Relaxed crystal structures

BaMn2CmO6 (P4/mmm), relaxed in r2SCAN+U:
{"group": "P4/mmm", "cell": {"a": 3.898, "c": 7.754}, "sites": [["Ba", "1a", 0, 0, 0], ["Cm", "1b", 0, 0, 0.5], ["Mn", "2h", 0.5, 0.5, 0.2539], ["O", "1c", 0.5, 0.5, 0], ["O", "1d", 0.5, 0.5, 0.5], ["O", "4i", 0, 0.5, 0.2735]]}

Ba2MnTcO6 (Fm-3m), relaxed in r2SCAN+U:
{"group": "Fm-3m", "cell": {"a": 8.157}, "sites": [["Ba", "8c", 0.25, 0.25, 0.25], ["Mn", "4a", 0, 0, 0], ["Tc", "4b", 0.5, 0.5, 0.5], ["O", "24e", 0.2646, 0, 0]]}

BaMnO4 (I41/a), relaxed in r2SCAN+U:
{"group": "I4_1/a", "origin": 1, "cell": {"a": 5.314, "c": 13.203}, "sites": [["Ba", "4b", 0, 0, 0.5], ["Mn", "4a", 0, 0, 0], ["O", "16f", 0.2456, 0.0749, 0.0688]]}

Ba2MnSbO6 (I4/mmm), relaxed in r2SCAN+U:
{"group": "I4/mmm", "cell": {"a": 5.624, "c": 8.524}, "sites": [["Ba", "4d", 0, 0.5, 0.25], ["Mn", "2a", 0, 0, 0], ["Sb", "2b", 0, 0, 0.5], ["O", "4e", 0, 0, 0.271], ["O", "8h", 0.2454, 0.2454, 0]]}

BaMn2PuO6 (P4/mmm), relaxed in r2SCAN+U:
{"group": "P4/mmm", "cell": {"a": 3.899, "c": 7.805}, "sites": [["Ba", "1a", 0, 0, 0], ["Pu", "1b", 0, 0, 0.5], ["Mn", "2h", 0.5, 0.5, 0.2552], ["O", "1c", 0.5, 0.5, 0], ["O", "1d", 0.5, 0.5, 0.5], ["O", "4i", 0, 0.5, 0.2814]]}

Ba2MnNbO6 (I4/mmm), relaxed in r2SCAN+U:
{"group": "I4/mmm", "cell": {"a": 5.599, "c": 8.589}, "sites": [["Ba", "4d", 0, 0.5, 0.25], ["Mn", "2a", 0, 0, 0], ["Nb", "2b", 0, 0, 0.5], ["O", "4e", 0, 0, 0.2709], ["O", "8h", 0.2457, 0.2457, 0]]}

Ba2MnVO6 (I4/mmm), relaxed in r2SCAN+U:
{"group": "I4/mmm", "cell": {"a": 5.492, "c": 8.376}, "sites": [["Ba", "4d", 0, 0.5, 0.25], ["Mn", "2a", 0, 0, 0], ["V", "2b", 0, 0, 0.5], ["O", "4e", 0, 0, 0.2812], ["O", "8h", 0.2504, 0.2504, 0]]}
